Relaxed crystal structures

BaSn2O5 (Immm), relaxed in r2SCAN:
{"group": "Immm", "cell": {"a": 3.353, "b": 5.262, "c": 12.325}, "sites": [["Ba", "2a", 0, 0, 0], ["Sn", "4i", 0, 0, 0.3212], ["O", "2c", 0.5, 0.5, 0], ["O", "8l", 0, 0.2547, 0.174]]}

BaSn2O5 (Cmmm), relaxed in r2SCAN:
{"group": "Cmmm", "cell": {"a": 4.211, "b": 12.968, "c": 4.006}, "sites": [["Ba", "2c", 0.5, 0, 0.5], ["Sn", "4i", 0, 0.1594, 0], ["O", "2a", 0, 0, 0], ["O", "4i", 0, 0.322, 0], ["O", "4j", 0, 0.1417, 0.5]]}

BaSn2O5 (I-4m2), relaxed in r2SCAN:
{"group": "I-4m2", "cell": {"a": 4.09, "c": 132.835}, "sites": [["Ba", "4e", 0, 0, 0.5157], ["Ba", "4e", 0, 0, 0.547], ["Ba", "4e", 0, 0, 0.5783], ["Ba", "4e", 0, 0, 0.6096], ["Ba", "4e", 0, 0, 0.6409], ["Sn", "2a", 0, 0, 0], ["Sn", "4e", 0, 0, 0.0313], ["Sn", "4e", 0, 0, 0.0626], ["Sn", "4e", 0, 0, 0.0939], ["Sn", "4e", 0, 0, 0.1252], ["Sn", "4e", 0, 0, 0.1565], ["Sn", "4f", 0, 0.5, 0.175], ["Sn", "4e", 0, 0, 0.6937], ["Sn", "4f", 0, 0.5, 0.7875], ["Sn", "4e", 0, 0, 0.2312], ["Sn", "2c", 0, 0.5, 0.25], ["O", "4f", 0, 0.5, 0], ["O", "4f", 0, 0.5, 0.0313], ["O", "4f", 0, 0.5, 0.9687], ["O", "4f", 0, 0.5, 0.0626], ["O", "4f", 0, 0.5, 0.9374], ["O", "4f", 0, 0.5, 0.0939], ["O", "4f", 0, 0.5, 0.9061], ["O", "4f", 0, 0.5, 0.1254], ["O", "4f", 0, 0.5, 0.875], ["O", "4e", 0, 0, 0.0157], ["O", "4e", 0, 0, 0.047], ["O", "4e", 0, 0, 0.0783], ["O", "4e", 0, 0, 0.1096], ["O", "4e", 0, 0, 0.1409], ["O", "4f", 0, 0.5, 0.1591], ["O", "4f", 0, 0.5, 0.8455], ["O", "4e", 0, 0, 0.172], ["O", "4e", 0, 0, 0.6782], ["O", "4f", 0, 0.5, 0.1905], ["O", "4f", 0, 0.5, 0.803], ["O", "4e", 0, 0, 0.7092], ["O", "4e", 0, 0, 0.2158], ["O", "4f", 0, 0.5, 0.772], ["O", "4f", 0, 0.5, 0.2345], ["O", "4e", 0, 0, 0.2467]]}

BaSn2O5 (R-3m), relaxed in r2SCAN:
{"group": "R-3m", "cell": {"a": 5.976, "c": 42.1}, "sites": [["Ba", "6c", 0, 0, 0.4182], ["Ba", "6c", 0, 0, 0.14], ["Sn", "9e", 0.5, 0, 0], ["Sn", "6c", 0, 0, 0.0571], ["Sn", "6c", 0, 0, 0.2242], ["Sn", "3b", 0, 0, 0.5], ["O", "6c", 0, 0, 0.3084], ["O", "18h", 0.17, 0.83, 0.0276], ["O", "18h", 0.8385, 0.1615, 0.0842], ["O", "18h", 0.5, 0.5, 0.1384]]}

BaSn2O5 (C2/m), relaxed in r2SCAN:
{"group": "C2/m", "cell": {"a": 17.932, "b": 4.085, "c": 9.859, "beta": 100.62}, "sites": [["Ba", "4i", 0.3513, 0, -0.0028], ["Ba", "2d", 0, 0.5, 0.5], ["Sn", "4i", 0.0355, 0, 0.2032], ["Sn", "4i", 0.2074, 0, 0.3776], ["Sn", "4i", 0.3411, 0.5, 0.3182], ["O", "4i", 0.0395, 0.5, 0.2242], ["O", "4i", 0.1155, 0, 0.4659], ["O", "4i", 0.1476, 0, 0.1888], ["O", "4i", 0.1832, 0.5, 0.6657], ["O", "4i", 0.2358, 0.5, 0.4035], ["O", "4i", 0.2974, 0.5, 0.1207], ["O", "4i", 0.4514, 0.5, 0.3107], ["O", "2a", 0, 0, 0]]}

BaSn2O5 (C2/c), relaxed in r2SCAN:
{"group": "C2/c", "cell": {"a": 7.233, "b": 9.839, "c": 7.613, "beta": 112.89}, "sites": [["Ba", "4e", 0, 0.1683, 0.25], ["Sn", "4b", 0.5, 0, 0.5], ["Sn", "4e", 0, 0.1915, 0.75], ["O", "4e", 0.5, 0.0639, 0.75], ["O", "8f", 0.1992, 0.0689, 0.9284], ["O", "8f", 0.3986, 0.1965, 0.405]]}

BaSn2O5 (C2/m), relaxed in r2SCAN:
{"group": "C2/m", "cell": {"a": 10.006, "b": 6.006, "c": 26.802, "beta": 100.42}, "sites": [["Ba", "2c", 0, 0, 0.5], ["Ba", "4i", 0.8697, 0, 0.2328], ["Ba", "4i", 0.5785, 0, 0.3213], ["Ba", "4i", 0.2893, 0, 0.4094], ["Sn", "4g", 0, 0.2428, 0], ["Sn", "4i", 0.2993, 0, 0.0841], ["Sn", "4i", 0.7846, 0, 0.0974], ["Sn", "4i", 0.5201, 0, 0.1885], ["Sn", "4i", 0.2222, 0, 0.2726], ["Sn", "4i", 0.9351, 0, 0.3648], ["Sn", "4i", 0.6445, 0, 0.4551], ["O", "8j", 0.1782, 0.2494, 0.0542], ["O", "4i", 0.92, 0, 0.0389], ["O", "4i", 0.4268, 0, 0.0353], ["O", "8j", 0.3949, 0.2317, 0.1314], ["O", "4i", 0.669, 0, 0.149], ["O", "4i", 0.3651, 0, 0.2269], ["O", "8j", 0.6065, 0.2493, 0.2339], ["O", "4i", 0.0856, 0, 0.3223], ["O", "8j", 0.3317, 0.2506, 0.318], ["O", "4i", 0.7878, 0, 0.409], ["O", "8j", 0.0376, 0.2503, 0.4105], ["O", "2d", 0.5, 0, 0.5], ["O", "4f", 0.25, 0.25, 0.5]]}

BaSn2O5 (P212121), relaxed in r2SCAN:
{"group": "P2_12_12_1", "cell": {"a": 6.5, "b": 7.197, "c": 10.096}, "sites": [["Ba", "4a", 0.0174, 0.2279, 0.1355], ["Sn", "4a", 0.0014, 0.0249, 0.7418], ["Sn", "4a", 0.2477, 0.7442, 0.0016], ["O", "4a", 0.0045, 0.9075, 0.9231], ["O", "4a", 0.0087, 0.0982, 0.4322], ["O", "4a", 0.0339, 0.7708, 0.6513], ["O", "4a", 0.2282, 0.8921, 0.1739], ["O", "4a", 0.2297, 0.4256, 0.3397]]}

SrSn2O5 (P212121), relaxed in r2SCAN:
{"group": "P2_12_12_1", "cell": {"a": 6.469, "b": 6.993, "c": 9.902}, "sites": [["Sr", "4a", 0.0254, 0.2288, 0.1429], ["Sn", "4a", 0.0013, 0.0243, 0.7398], ["Sn", "4a", 0.25, 0.7383, 0.0029], ["O", "4a", 0.0127, 0.9064, 0.9239], ["O", "4a", 0.0119, 0.0877, 0.4333], ["O", "4a", 0.0641, 0.769, 0.6482], ["O", "4a", 0.2249, 0.878, 0.1835], ["O", "4a", 0.2224, 0.4425, 0.341]]}
